Relaxed structures from a DFT study of Ni(CH3N(CH3)CH2C(CH3)O) adsorbed on Ni/Si-terminated NiSi(010) (axes b < a < c)

They can include metastable forms and reference structures, such as a clean host or a free molecule. Learned potentials proposed many of the starting structures, and made any amorphous part.

A slab (C5H11NNi41OSi40), relaxed in rev-vdW-DF2 with the first 32 atoms held:
99
Lattice="11.2008 0 0 -5.6004 10.3126 0 0 0 25" pbc="T T F"
Ni 1.742 0.04 6
Ni 7.342 0.04 6
Si -0.473 0.931 6
Si 5.128 0.931 6
Ni 1.058 2.618 6
Ni 6.659 2.618 6
Si 3.273 3.509 6
Si 8.873 3.509 6
Ni 1.742 5.196 6
Ni 7.343 5.196 6
Si -0.473 6.087 6
Si 5.128 6.087 6
Ni 1.058 7.774 6
Ni 6.659 7.774 6
Si -2.328 8.666 6
Si 3.273 8.666 6
Si 2.328 1.647 7.682
Si 7.928 1.647 7.682
Ni -1.058 2.538 7.682
Ni 4.542 2.538 7.682
Si 0.473 4.225 7.682
Si 6.073 4.225 7.682
Ni -1.742 5.117 7.682
Ni 3.858 5.117 7.682
Si -3.273 6.803 7.682
Si 2.328 6.803 7.682
Ni -1.058 7.695 7.682
Ni 4.542 7.695 7.682
Si 0.473 9.382 7.682
Si 6.073 9.382 7.682
Ni -1.742 10.273 7.682
Ni 3.858 10.273 7.682
Si -0.409 0.928 9.305
Ni 6.63 2.63 9.346
Si 8.827 3.509 9.302
Si -0.43 6.12 9.308
Ni 6.635 7.775 9.35
Si -2.34 8.682 9.338
Ni 1.755 0.05 9.372
Ni 7.338 0.043 9.36
Si 5.102 0.953 9.379
Ni 1.099 2.636 9.383
Si 3.311 3.537 9.396
Ni 1.777 5.204 9.356
Ni 7.316 5.205 9.366
Si 5.099 6.07 9.392
Ni 1.07 7.802 9.38
Si 3.275 8.653 9.358
Ni -1.052 2.528 10.91
Ni -1.732 5.131 10.867
Ni 3.89 10.302 10.944
Si 7.979 1.678 10.97
Si 0.409 4.262 10.968
Si -3.272 6.828 10.993
Si 2.378 6.766 11.022
Ni -1.095 7.721 11.01
Ni 4.523 7.674 11.017
Si 0.442 9.388 11.039
Si 2.339 1.644 11.093
Ni 4.5 2.56 11.123
Si 6.079 4.209 11.058
Si 6.061 9.33 11.055
Ni -1.747 10.273 11.067
Ni 3.926 5.087 11.207
Ni 7.365 0.124 12.512
Ni 0.989 2.7 12.518
Ni 7.53 5.197 12.476
Ni 1.071 7.786 12.511
Ni 1.692 0.054 12.586
Si -0.436 0.927 12.649
Si 5.261 0.937 12.623
Ni 6.777 2.65 12.551
Si 8.963 3.457 12.648
Ni 1.58 5.263 12.555
Si -0.55 6.09 12.63
Ni 6.585 7.668 12.6
Si -2.499 8.589 12.685
Si 3.287 8.858 12.656
Si 3.095 3.586 12.815
Si 5.408 5.654 13.062
Ni 3.453 6.771 13.195
O 3.8 3.635 14.345
H 6.357 2.942 14.602
C 4.874 4.546 14.663
H 1.852 4.948 15.216
N 3.323 6.489 15.245
C 6.003 3.738 15.288
H 1.21 6.615 15.32
H 6.872 4.368 15.529
H 4.44 8.254 15.628
C 4.411 5.57 15.696
C 2.004 5.939 15.66
H 2.665 8.46 15.658
H 5.289 6.189 15.942
C 3.492 7.794 15.935
H 5.647 3.23 16.201
H 4.087 5.06 16.625
H 1.969 5.853 16.763
H 3.488 7.646 17.032

A slab (C5H11NNi41OSi40), relaxed in rev-vdW-DF2 with the first 32 atoms held:
99
Lattice="11.2008 0 0 -5.6004 10.3126 0 0 0 25" pbc="T T F"
Ni 1.742 0.04 6
Ni 7.342 0.04 6
Si -0.473 0.931 6
Si 5.128 0.931 6
Ni 1.058 2.618 6
Ni 6.659 2.618 6
Si 3.273 3.509 6
Si 8.873 3.509 6
Ni 1.742 5.196 6
Ni 7.343 5.196 6
Si -0.473 6.087 6
Si 5.128 6.087 6
Ni 1.058 7.774 6
Ni 6.659 7.774 6
Si -2.328 8.666 6
Si 3.273 8.666 6
Si 2.328 1.647 7.682
Si 7.928 1.647 7.682
Ni -1.058 2.538 7.682
Ni 4.542 2.538 7.682
Si 0.473 4.225 7.682
Si 6.073 4.225 7.682
Ni -1.742 5.117 7.682
Ni 3.858 5.117 7.682
Si -3.273 6.803 7.682
Si 2.328 6.803 7.682
Ni -1.058 7.695 7.682
Ni 4.542 7.695 7.682
Si 0.473 9.382 7.682
Si 6.073 9.382 7.682
Ni -1.742 10.273 7.682
Ni 3.858 10.273 7.682
Ni 7.368 0.042 9.347
Si 5.139 0.956 9.343
Si 8.823 3.501 9.315
Ni 1.775 5.201 9.345
Si -0.422 6.079 9.298
Si -2.373 8.698 9.302
Ni 1.733 0.066 9.378
Si -0.468 0.925 9.357
Ni 1.071 2.631 9.368
Ni 6.652 2.632 9.383
Si 3.307 3.534 9.386
Ni 7.309 5.2 9.379
Si 5.088 6.111 9.4
Ni 1.078 7.787 9.35
Ni 6.623 7.781 9.351
Si 3.296 8.643 9.391
Ni -1.074 7.7 10.846
Ni -1.736 5.108 10.916
Ni -1.078 2.561 10.96
Si 0.436 4.267 10.995
Si -3.213 6.826 10.955
Si 2.291 6.782 11.041
Si 6.013 9.336 11.013
Si 0.461 9.409 10.976
Ni -1.71 10.297 11.013
Ni 3.88 10.251 11.009
Si 2.346 1.643 11.051
Si 7.95 1.593 11.062
Ni 4.542 2.546 11.082
Si 6.064 4.24 11.104
Ni 3.903 5.154 11.152
Ni 4.461 7.656 11.197
Ni 1.721 0.024 12.506
Ni 1.012 2.687 12.526
Ni 7.428 5.283 12.533
Ni 0.832 7.791 12.471
Ni 6.827 7.831 12.537
Ni 6.71 2.637 12.579
Si 3.089 3.536 12.583
Ni 1.605 5.269 12.597
Si -2.238 8.639 12.632
Ni 1.809 10.234 12.594
Si 5.302 0.859 12.673
Si -0.506 1.086 12.686
Si 8.836 3.499 12.653
Si -0.59 6.048 12.678
Si 5.306 6.166 12.837
Si 2.958 8.194 13.062
Ni 4.921 9.279 13.184
O 3.151 7.041 14.331
C 4.434 6.467 14.61
H 3.662 4.446 14.885
H -3.941 9.222 15.144
N 5.159 8.893 15.184
H 6.361 7.164 15.309
C 4.249 5.199 15.432
C 5.302 7.431 15.459
H 0.678 0.343 15.557
H 9.494 0.194 15.721
H 5.226 4.755 15.683
H 3.093 8.905 15.727
C -4.82 9.572 15.698
C 4.014 9.444 15.967
H 3.71 5.43 16.366
H 5.067 7.275 16.532
H -4.696 9.352 16.774
H 4.223 9.335 17.047

A slab (C5H11NNi41OSi40), relaxed in rev-vdW-DF2 with the first 32 atoms held:
99
Lattice="11.2008 0 0 -5.6004 10.3126 0 0 0 25" pbc="T T F"
Ni 1.742 0.04 6
Ni 7.342 0.04 6
Si -0.473 0.931 6
Si 5.128 0.931 6
Ni 1.058 2.618 6
Ni 6.659 2.618 6
Si 3.273 3.509 6
Si 8.873 3.509 6
Ni 1.742 5.196 6
Ni 7.343 5.196 6
Si -0.473 6.087 6
Si 5.128 6.087 6
Ni 1.058 7.774 6
Ni 6.659 7.774 6
Si -2.328 8.666 6
Si 3.273 8.666 6
Si 2.328 1.647 7.682
Si 7.928 1.647 7.682
Ni -1.058 2.538 7.682
Ni 4.542 2.538 7.682
Si 0.473 4.225 7.682
Si 6.073 4.225 7.682
Ni -1.742 5.117 7.682
Ni 3.858 5.117 7.682
Si -3.273 6.803 7.682
Si 2.328 6.803 7.682
Ni -1.058 7.695 7.682
Ni 4.542 7.695 7.682
Si 0.473 9.382 7.682
Si 6.073 9.382 7.682
Ni -1.742 10.273 7.682
Ni 3.858 10.273 7.682
Si 5.126 0.95 9.346
Ni 1.057 2.627 9.347
Ni 6.649 2.633 9.35
Si 8.837 3.529 9.318
Ni 1.766 5.212 9.336
Si -0.444 6.095 9.323
Ni 6.634 7.78 9.348
Si -2.359 8.677 9.324
Ni 1.726 0.047 9.398
Ni 7.349 0.037 9.364
Si -0.452 0.898 9.359
Si 3.272 3.534 9.355
Ni 7.324 5.223 9.383
Si 5.102 6.096 9.381
Ni 1.076 7.789 9.373
Si 3.292 8.662 9.378
Ni -1.057 2.548 10.94
Ni -1.077 7.695 10.949
Si 7.961 1.644 11.003
Ni 4.511 2.561 11.019
Si 0.465 4.248 10.994
Si 6.053 4.218 11.047
Ni -1.709 5.119 10.966
Si -3.244 6.857 11.037
Si 0.396 9.419 11.001
Ni -1.767 10.308 11.006
Si 2.313 1.669 11.057
Ni 3.896 5.131 11.139
Si 2.309 6.749 11.06
Ni 4.513 7.663 11.118
Si 6.138 9.258 11.116
Ni 3.88 10.268 11.053
Ni 7.237 0.13 12.54
Ni 6.686 2.639 12.542
Ni 7.433 5.193 12.46
Ni 0.925 7.799 12.503
Ni 1.751 0.071 12.608
Ni 1.058 2.72 12.578
Ni 1.687 5.213 12.601
Si 2.976 8.665 12.563
Si 5.114 0.966 12.699
Si -0.419 1.098 12.655
Si 8.856 3.438 12.658
Si 3.192 3.493 12.708
Si -0.455 6.013 12.671
Si -2.295 8.68 12.66
Si 5.282 6.085 12.755
Ni 6.839 7.736 12.851
Ni 4.968 9.308 13.233
O 5.026 6.153 14.422
H 7.558 5.273 14.68
C 6.215 6.997 14.673
C 7.294 6.137 15.316
H 3.335 7.537 15.284
N 4.814 9.063 15.256
H 2.704 9.213 15.428
H -2.987 6.712 15.501
H 0.389 0.478 15.631
C 5.898 8.121 15.644
H 9.822 0.735 15.7
C 3.507 8.525 15.724
H -4.378 8.705 15.759
C 10.636 0.043 15.954
H 6.922 5.723 16.274
H 5.642 7.692 16.639
H 3.521 8.434 16.826
H 5.05 10.197 17.048
